Relaxed crystal structures

SrPbTi2O6 (R3), relaxed in r2SCAN:
{"group": "R3", "cell": {"a": 5.559, "c": 13.714}, "sites": [["Pb", "3a", 0, 0, 0.275], ["Sr", "3a", 0, 0, 0.7679], ["Ti", "3a", 0, 0, 0.0177], ["Ti", "3a", 0, 0, 0.5189], ["O", "9b", 0.1593, 0.3368, 0.0866], ["O", "9b", 0.6669, 0.8416, 0.5888]]}

SrCaHg2O4 (R-3m), relaxed in r2SCAN:
{"group": "R-3m", "cell": {"a": 3.7, "c": 37.837}, "sites": [["Sr", "3a", 0, 0, 0], ["Ca", "3b", 0, 0, 0.5], ["Hg", "6c", 0, 0, 0.2478], ["O", "6c", 0, 0, 0.1958], ["O", "6c", 0, 0, 0.2997]]}

SrCaHg2O4 (R-3m), relaxed in LDA:
{"group": "R-3m", "cell": {"a": 3.617, "c": 37.265}, "sites": [["Sr", "3a", 0, 0, 0], ["Ca", "3b", 0, 0, 0.5], ["Hg", "6c", 0, 0, 0.2477], ["O", "6c", 0, 0, 0.1956], ["O", "6c", 0, 0, 0.2997]]}

SrO (Fm-3m), relaxed in LDA:
{"group": "Fm-3m", "cell": {"a": 5.064}, "sites": [["Sr", "4a", 0, 0, 0], ["O", "4b", 0.5, 0.5, 0.5]]}
